Relaxed structures from a DFT study of Br on Se's site in free-standing monolayer GaSe

They can include metastable forms and reference structures, such as a clean host or a free molecule. Learned potentials proposed many of the starting structures, and made any amorphous part.

A slab (BrGa72Se71, charge -1), relaxed in HSE06:
144
Lattice="22.6561 0 0 -11.328 19.6207 0 0 0 21" pbc="T T F"
Se -0.134 2.103 7.954
Se 3.789 2.175 8.128
Se 18.821 2.169 8.138
Se 1.891 5.464 8.128
Se 9.4 18.485 8.138
Se 7.535 2.194 8.207
Se 11.31 2.183 8.2
Se 15.074 2.176 8.165
Se 9.428 5.445 8.222
Se -1.885 5.455 8.169
Se 13.204 5.451 8.188
Se 16.981 5.453 8.165
Se -3.773 8.722 8.175
Se 0.009 8.731 8.197
Se 3.779 8.699 8.208
Se 7.542 8.712 8.222
Se 11.32 8.716 8.198
Se 15.1 8.722 8.182
Se -5.663 11.991 8.183
Se -1.887 11.992 8.18
Se 1.887 11.981 8.201
Se 5.658 11.974 8.2
Se 9.435 11.98 8.188
Se 13.215 11.986 8.182
Se 3.764 15.249 8.181
Se 7.533 15.237 8.165
Se 11.325 15.249 8.165
Se -7.549 15.263 8.175
Se -3.774 15.26 8.18
Se -0.005 15.258 8.183
Se -9.434 18.531 8.169
Se -5.65 18.533 8.197
Se -1.897 18.534 8.201
Se 1.872 18.526 8.181
Se 5.635 18.514 8.159
Se 5.657 5.446 8.265
Ga 22.62 0.021 9.213
Ga 20.768 3.228 9.213
Ga 11.316 0.003 9.344
Ga 3.786 0.052 9.318
Ga 1.74 3.184 9.308
Ga 13.198 3.268 9.336
Ga 16.959 3.27 9.309
Ga -3.774 6.534 9.315
Ga 0.05 6.523 9.318
Ga 15.097 6.538 9.329
Ga -5.659 9.807 9.33
Ga -1.876 9.81 9.334
Ga 13.21 9.807 9.337
Ga -7.552 13.086 9.329
Ga -3.77 13.084 9.333
Ga 0.001 13.077 9.338
Ga 3.772 13.069 9.344
Ga 7.541 13.066 9.336
Ga 11.323 13.075 9.329
Ga 1.88 16.346 9.334
Ga 5.653 16.337 9.321
Ga 9.423 16.322 9.308
Ga -9.444 16.355 9.315
Ga -5.659 16.361 9.334
Ga -1.891 16.354 9.338
Ga 3.759 19.618 9.321
Ga 7.529 19.608 9.285
Ga 7.549 0.041 9.356
Ga 5.554 3.284 9.439
Ga 9.401 3.253 9.365
Ga 3.733 6.438 9.439
Ga 7.54 6.533 9.391
Ga 11.315 6.534 9.353
Ga 1.922 9.787 9.356
Ga 5.63 9.786 9.365
Ga 9.428 9.802 9.353
Ga 2.969 3.895 11.296
Ga 20.693 3.297 11.677
Ga 11.314 19.543 11.677
Ga 7.541 19.614 11.74
Ga 7.562 0.02 11.819
Ga 11.328 0 11.8
Ga 15.099 -0.001 11.777
Ga 3.798 0.08 11.778
Ga 9.447 3.254 11.825
Ga 13.22 3.269 11.791
Ga 16.968 3.274 11.763
Ga -3.769 6.537 11.77
Ga 0.08 6.52 11.778
Ga 7.558 6.544 11.844
Ga 11.329 6.537 11.808
Ga 15.106 6.54 11.785
Ga -5.656 9.807 11.785
Ga -1.872 9.812 11.787
Ga 1.911 9.809 11.819
Ga 5.653 9.824 11.825
Ga 9.438 9.813 11.808
Ga 13.216 9.81 11.793
Ga -7.551 13.089 11.785
Ga -3.769 13.085 11.788
Ga 0 13.083 11.794
Ga 3.776 13.081 11.8
Ga 7.553 13.085 11.791
Ga 11.328 13.083 11.785
Ga -1.885 16.349 11.793
Ga 1.886 16.35 11.79
Ga 5.661 16.347 11.777
Ga 9.431 16.328 11.762
Ga -9.44 16.358 11.77
Ga -5.655 16.363 11.787
Ga 5.705 3.241 11.883
Ga 3.772 6.591 11.883
Br -0.098 2.124 12.875
Se 15.111 2.175 12.937
Se 18.869 2.179 12.887
Se -1.872 5.42 12.886
Se 13.231 5.449 12.947
Se 16.998 5.446 12.927
Se -3.769 8.711 12.933
Se -0.006 8.719 12.935
Se 15.11 8.72 12.939
Se -5.663 11.991 12.934
Se -1.891 11.993 12.945
Se 9.446 12.004 12.947
Se 13.219 11.996 12.939
Se -7.557 15.272 12.932
Se -3.775 15.257 12.945
Se 0.002 15.262 12.947
Se 3.778 15.27 12.942
Se 7.551 15.269 12.937
Se 11.327 15.268 12.927
Se -5.668 18.526 12.934
Se 1.897 18.528 12.942
Se 5.669 18.533 12.919
Se 9.433 18.522 12.887
Se -9.458 18.56 12.886
Se 7.643 2.147 13.046
Se 3.808 2.156 13.015
Se 11.361 2.175 12.958
Se 9.465 5.447 12.975
Se 1.883 5.49 13.015
Se 5.693 5.467 13
Se 7.561 8.744 12.975
Se 11.337 8.725 12.955
Se 3.793 8.816 13.046
Se 1.882 12.008 12.953
Se 5.676 12.021 12.958
Se -1.876 18.516 12.953

A slab (BrGa72Se71, charge +1), relaxed in rev-vdW-DF2:
144
Lattice="22.7553 0 0 -11.3777 19.7067 0 0 0 21" pbc="T T F"
Se 0 2.189 8.109
Se 3.814 2.185 8.076
Se 7.592 2.19 8.099
Se 11.378 2.19 8.1
Se 15.164 2.19 8.099
Se 18.942 2.185 8.078
Se -1.903 5.494 8.077
Se 1.903 5.494 8.079
Se 5.696 5.478 8.1
Se 9.484 5.475 8.099
Se 13.272 5.475 8.099
Se 17.06 5.478 8.101
Se -3.796 8.764 8.098
Se 0.001 8.765 8.097
Se 3.797 8.764 8.097
Se 7.588 8.76 8.099
Se 11.378 8.759 8.1
Se 15.168 8.76 8.099
Se -5.689 12.043 8.1
Se -1.896 12.045 8.099
Se 1.897 12.045 8.099
Se 5.689 12.043 8.1
Se 9.481 12.04 8.099
Se 13.274 12.04 8.099
Se -7.582 15.322 8.097
Se -3.791 15.327 8.1
Se 0.001 15.328 8.1
Se 3.792 15.327 8.1
Se 7.583 15.322 8.099
Se 11.378 15.32 8.1
Se -9.466 18.596 8.08
Se -5.683 18.609 8.098
Se -1.894 18.612 8.099
Se 1.895 18.612 8.1
Se 5.684 18.609 8.098
Se 9.467 18.596 8.077
Ga 1.925 3.299 9.198
Ga 20.832 3.301 9.198
Ga 11.377 19.675 9.198
Ga 7.594 0 9.279
Ga 11.378 0.001 9.282
Ga 15.162 0 9.28
Ga 5.708 3.291 9.274
Ga 9.489 3.29 9.281
Ga 13.268 3.289 9.282
Ga 17.047 3.291 9.275
Ga -0.001 6.581 9.261
Ga 3.809 6.584 9.274
Ga 7.597 6.576 9.281
Ga 11.378 6.572 9.282
Ga 15.159 6.576 9.281
Ga 18.947 6.583 9.274
Ga -1.9 9.86 9.278
Ga 1.901 9.86 9.279
Ga 5.696 9.857 9.281
Ga 9.484 9.852 9.282
Ga 13.272 9.852 9.282
Ga 17.059 9.857 9.281
Ga -3.793 13.138 9.281
Ga 0 13.14 9.281
Ga 3.793 13.137 9.282
Ga 7.586 13.13 9.281
Ga 11.378 13.124 9.281
Ga 15.17 13.13 9.281
Ga -5.685 16.415 9.279
Ga -1.894 16.422 9.281
Ga 1.895 16.421 9.282
Ga 5.685 16.415 9.279
Ga 9.478 16.402 9.275
Ga 13.279 16.401 9.274
Ga -7.574 19.702 9.261
Ga 7.576 19.701 9.261
Ga 2.098 3.399 11.647
Ga 20.657 3.402 11.647
Ga 11.377 19.473 11.647
Ga 7.593 -0.001 11.737
Ga 11.378 0.001 11.741
Ga 15.164 0 11.738
Ga 5.724 3.295 11.736
Ga 9.491 3.29 11.74
Ga 13.266 3.29 11.741
Ga 17.031 3.295 11.736
Ga -0.001 6.582 11.719
Ga 3.82 6.595 11.736
Ga 7.6 6.577 11.739
Ga 11.378 6.573 11.741
Ga 15.156 6.577 11.74
Ga 18.936 6.595 11.736
Ga -1.899 9.86 11.736
Ga 1.9 9.86 11.737
Ga 5.698 9.858 11.74
Ga 9.485 9.851 11.741
Ga 13.271 9.852 11.741
Ga 17.058 9.858 11.739
Ga -3.793 13.138 11.74
Ga 0 13.14 11.739
Ga 3.793 13.137 11.74
Ga 7.586 13.127 11.74
Ga 11.378 13.121 11.74
Ga 15.17 13.128 11.74
Ga -5.685 16.416 11.737
Ga -1.894 16.422 11.74
Ga 1.895 16.421 11.74
Ga 5.685 16.416 11.737
Ga 9.473 16.386 11.737
Ga 13.284 16.385 11.736
Ga -7.572 19.702 11.719
Ga 7.575 19.7 11.718
Br 0.001 2.19 12.773
Se 3.802 2.187 12.922
Se 7.591 2.189 12.922
Se 11.378 2.189 12.924
Se 15.164 2.189 12.924
Se 18.954 2.187 12.92
Se -1.898 5.484 12.921
Se 1.899 5.484 12.918
Se 5.696 5.478 12.919
Se 9.484 5.476 12.924
Se 13.272 5.476 12.924
Se 17.061 5.478 12.919
Se -3.794 8.765 12.923
Se 0 8.752 12.913
Se 3.795 8.765 12.923
Se 7.587 8.76 12.924
Se 11.378 8.759 12.924
Se 15.169 8.76 12.924
Se -5.688 12.043 12.923
Se -1.895 12.042 12.921
Se 1.896 12.042 12.921
Se 5.689 12.043 12.923
Se 9.481 12.04 12.924
Se 13.275 12.04 12.924
Se -7.58 15.322 12.924
Se -3.793 15.328 12.921
Se 0 15.327 12.922
Se 3.793 15.328 12.922
Se 7.581 15.322 12.923
Se 11.378 15.32 12.919
Se -9.473 18.605 12.918
Se -5.694 18.615 12.913
Se -1.897 18.612 12.922
Se 1.898 18.612 12.922
Se 5.695 18.615 12.913
Se 9.475 18.605 12.921

A slab (BrGa72Se71, net moment 1 μB), relaxed in rev-vdW-DF2:
144
Lattice="22.7553 0 0 -11.3777 19.7067 0 0 0 21" pbc="T T F"
Se -0.06 2.155 8.008
Se 3.826 2.179 8.032
Se 1.904 5.508 8.032
Se 7.578 2.199 8.131
Se 11.369 2.191 8.114
Se 15.152 2.188 8.095
Se 18.926 2.181 8.066
Se -1.898 5.486 8.084
Se 9.475 5.474 8.126
Se 13.267 5.475 8.108
Se 17.058 5.477 8.096
Se 3.797 8.748 8.13
Se -3.794 8.762 8.099
Se 0.003 8.765 8.114
Se 7.582 8.753 8.126
Se 11.374 8.757 8.114
Se 15.168 8.76 8.105
Se -5.688 12.044 8.107
Se -1.896 12.045 8.104
Se 1.896 12.039 8.114
Se 5.685 12.035 8.113
Se 9.478 12.036 8.108
Se 13.274 12.04 8.105
Se -7.583 15.325 8.099
Se -3.791 15.327 8.105
Se -0.003 15.326 8.108
Se 3.785 15.321 8.106
Se 7.574 15.313 8.096
Se 11.376 15.319 8.096
Se -9.472 18.605 8.085
Se -5.681 18.611 8.114
Se -1.9 18.614 8.114
Se 1.887 18.609 8.106
Se 5.672 18.602 8.092
Se 9.456 18.584 8.066
Se 5.685 5.472 8.157
Ga 1.879 3.274 9.171
Ga 20.842 3.273 9.188
Ga 7.572 19.699 9.249
Ga 11.359 19.698 9.188
Ga 3.797 0.028 9.261
Ga 7.588 0.014 9.297
Ga 11.371 0.002 9.291
Ga 15.159 -0.001 9.277
Ga 5.645 3.283 9.331
Ga 9.473 3.283 9.303
Ga 13.263 3.285 9.286
Ga 17.044 3.285 9.266
Ga 3.77 6.532 9.33
Ga 0.027 6.559 9.26
Ga 7.585 6.569 9.319
Ga 11.372 6.568 9.296
Ga 15.163 6.57 9.282
Ga 18.956 6.572 9.271
Ga 1.909 9.849 9.297
Ga 5.683 9.847 9.303
Ga 9.478 9.849 9.296
Ga -5.69 9.853 9.283
Ga -1.896 9.856 9.284
Ga 13.271 9.852 9.287
Ga -7.586 13.137 9.283
Ga -3.79 13.14 9.286
Ga 0 13.136 9.288
Ga 3.791 13.132 9.291
Ga 7.58 13.128 9.286
Ga 11.375 13.131 9.282
Ga -5.686 16.422 9.284
Ga -1.898 16.423 9.288
Ga 1.891 16.42 9.286
Ga 5.682 16.413 9.277
Ga 9.471 16.403 9.266
Ga 13.274 16.415 9.271
Ga 2.694 3.745 11.423
Ga 20.736 3.34 11.644
Ga 11.364 19.572 11.643
Ga 3.801 0.041 11.724
Ga 11.377 0.001 11.75
Ga 15.164 -0.001 11.734
Ga 13.274 3.286 11.743
Ga 17.044 3.288 11.725
Ga 0.039 6.556 11.723
Ga 15.167 6.572 11.74
Ga 18.956 6.576 11.73
Ga -5.688 9.853 11.741
Ga -1.892 9.857 11.74
Ga 13.274 9.854 11.745
Ga -7.585 13.139 11.741
Ga -3.788 13.14 11.743
Ga 0 13.139 11.746
Ga 3.793 13.136 11.75
Ga 7.586 13.137 11.743
Ga 11.378 13.133 11.74
Ga -5.683 16.424 11.74
Ga -1.895 16.422 11.746
Ga 1.894 16.421 11.744
Ga 5.685 16.417 11.734
Ga 9.473 16.4 11.725
Ga 13.277 16.412 11.73
Ga 7.575 19.701 11.708
Ga 7.593 0.008 11.756
Ga 5.71 3.277 11.796
Ga 9.496 3.283 11.76
Ga 3.797 6.591 11.795
Ga 7.596 6.575 11.775
Ga 11.379 6.57 11.754
Ga 1.907 9.856 11.755
Ga 5.695 9.866 11.76
Ga 9.483 9.854 11.754
Br -0.029 2.173 12.751
Se 11.395 2.188 12.933
Se 15.173 2.187 12.919
Se 18.953 2.186 12.895
Se -1.888 5.46 12.89
Se 9.496 5.474 12.944
Se 13.281 5.474 12.926
Se 17.068 5.472 12.912
Se -0.004 8.749 12.909
Se -3.789 8.755 12.919
Se 7.593 8.771 12.944
Se 11.384 8.762 12.931
Se 15.173 8.759 12.922
Se -5.688 12.043 12.919
Se -1.897 12.042 12.925
Se 1.893 12.049 12.93
Se 9.485 12.049 12.926
Se 13.275 12.045 12.922
Se 5.696 12.059 12.933
Se -7.587 15.332 12.919
Se -3.793 15.327 12.925
Se 0 15.327 12.925
Se 3.794 15.331 12.922
Se 7.584 15.331 12.919
Se 11.377 15.33 12.912
Se -9.49 18.627 12.889
Se -5.699 18.613 12.909
Se -1.893 18.605 12.93
Se 1.9 18.611 12.922
Se 5.693 18.614 12.905
Se 9.473 18.606 12.895
Se 3.82 2.16 12.992
Se 7.633 2.178 12.962
Se 1.884 5.513 12.991
Se 5.706 5.484 12.959
Se 3.807 8.806 12.962

A slab (BrGa72Se71, charge -1), relaxed in rev-vdW-DF2:
144
Lattice="22.7553 0 0 -11.3777 19.7067 0 0 0 21" pbc="T T F"
Se -1.874 5.529 7.477
Se 1.875 5.528 7.48
Se 0.001 8.816 7.543
Se 0 2.148 7.57
Se 3.782 2.164 7.562
Se 7.566 2.192 7.619
Se 11.377 2.196 7.622
Se 15.188 2.192 7.615
Se 18.974 2.164 7.557
Se 5.672 5.463 7.576
Se 9.474 5.46 7.604
Se 13.279 5.461 7.601
Se 17.083 5.464 7.572
Se 7.58 8.746 7.582
Se 11.377 8.74 7.592
Se 15.174 8.747 7.579
Se -3.791 8.783 7.557
Se 3.792 8.782 7.56
Se 9.481 12.03 7.596
Se 13.274 12.03 7.596
Se -5.691 12.057 7.579
Se -1.901 12.088 7.569
Se 1.901 12.088 7.57
Se 5.691 12.056 7.58
Se -7.595 15.34 7.606
Se 7.596 15.34 7.605
Se 11.378 15.313 7.602
Se -3.807 15.357 7.607
Se 0 15.362 7.595
Se 3.807 15.357 7.607
Se -5.713 18.619 7.613
Se -1.904 18.632 7.609
Se 1.904 18.631 7.607
Se 5.714 18.619 7.611
Se -9.561 18.645 7.79
Se 9.562 18.645 7.791
Ga -1.893 3.338 8.739
Ga 1.893 3.337 8.741
Ga -3.75 6.569 8.711
Ga 0 6.604 8.706
Ga 3.75 6.568 8.714
Ga -5.683 9.857 8.747
Ga -1.895 9.887 8.73
Ga 1.896 9.887 8.731
Ga 5.683 9.856 8.749
Ga 3.788 0.023 8.828
Ga 7.563 0.003 8.793
Ga 11.378 0.006 8.79
Ga 15.192 0.003 8.789
Ga 18.967 0.024 8.825
Ga 5.631 3.271 8.773
Ga 9.463 3.275 8.795
Ga 13.291 3.275 8.792
Ga 17.125 3.271 8.768
Ga 11.377 6.55 8.775
Ga 7.56 6.552 8.763
Ga 15.195 6.552 8.759
Ga 9.475 9.833 8.765
Ga 13.28 9.833 8.764
Ga -7.586 13.14 8.767
Ga 7.586 13.14 8.768
Ga 11.377 13.125 8.777
Ga -3.8 13.159 8.762
Ga 0 13.166 8.757
Ga 3.8 13.159 8.763
Ga -5.708 16.442 8.796
Ga -1.902 16.444 8.781
Ga 1.902 16.445 8.78
Ga 5.708 16.442 8.795
Ga 9.497 16.394 8.82
Ga 13.258 16.394 8.82
Ga 0.001 0.163 9.042
Ga 11.378 0.009 11.248
Ga 15.204 0.009 11.248
Ga 5.496 3.257 11.232
Ga 17.261 3.257 11.227
Ga -1.347 3.364 11.167
Ga 1.342 3.363 11.168
Ga -3.732 6.55 11.172
Ga 3.731 6.549 11.175
Ga 7.544 6.537 11.22
Ga 11.378 6.541 11.234
Ga 15.211 6.537 11.216
Ga -0.001 6.656 11.182
Ga -5.671 9.84 11.203
Ga 5.671 9.839 11.206
Ga 9.47 9.817 11.222
Ga 13.285 9.818 11.221
Ga -1.9 9.894 11.186
Ga 1.9 9.893 11.188
Ga 7.571 13.109 11.226
Ga 11.378 13.097 11.237
Ga 15.185 13.108 11.225
Ga -3.799 13.159 11.219
Ga 0 13.166 11.215
Ga 3.799 13.159 11.22
Ga -1.902 16.447 11.239
Ga 1.903 16.447 11.238
Ga 3.743 0.036 11.282
Ga 7.552 0.009 11.251
Ga 19.014 0.037 11.278
Ga 9.434 3.272 11.253
Ga 13.321 3.272 11.25
Ga 9.475 16.326 11.262
Ga 13.281 16.325 11.263
Ga -5.712 16.446 11.257
Ga 5.713 16.446 11.255
Ga 11.379 19.677 11.585
Se 3.495 2.253 12.335
Se 19.26 2.254 12.333
Se 7.486 2.205 12.399
Se 11.379 2.199 12.416
Se 15.27 2.205 12.394
Se -1.842 5.526 12.377
Se 1.84 5.525 12.377
Se 5.623 5.468 12.378
Se 9.459 5.47 12.41
Se 13.297 5.47 12.408
Se 17.132 5.467 12.373
Se 7.562 8.735 12.39
Se 11.378 8.736 12.401
Se 15.194 8.734 12.388
Se -3.769 8.755 12.357
Se 0 8.834 12.366
Se 3.769 8.755 12.359
Se -5.673 12.021 12.395
Se 5.673 12.021 12.397
Se 9.47 12.003 12.4
Se 13.286 12.002 12.399
Se -1.899 12.073 12.387
Se 1.899 12.073 12.388
Se -7.561 15.266 12.437
Se -3.799 15.344 12.409
Se 0 15.349 12.406
Se 3.799 15.345 12.408
Se 7.561 15.267 12.437
Se -5.71 18.633 12.444
Se -1.906 18.632 12.421
Se 1.907 18.633 12.42
Se 5.711 18.634 12.441
Se 11.378 15.251 12.456
Se -9.411 18.462 12.471
Se 9.411 18.463 12.469
Br 0.002 1.485 13.523
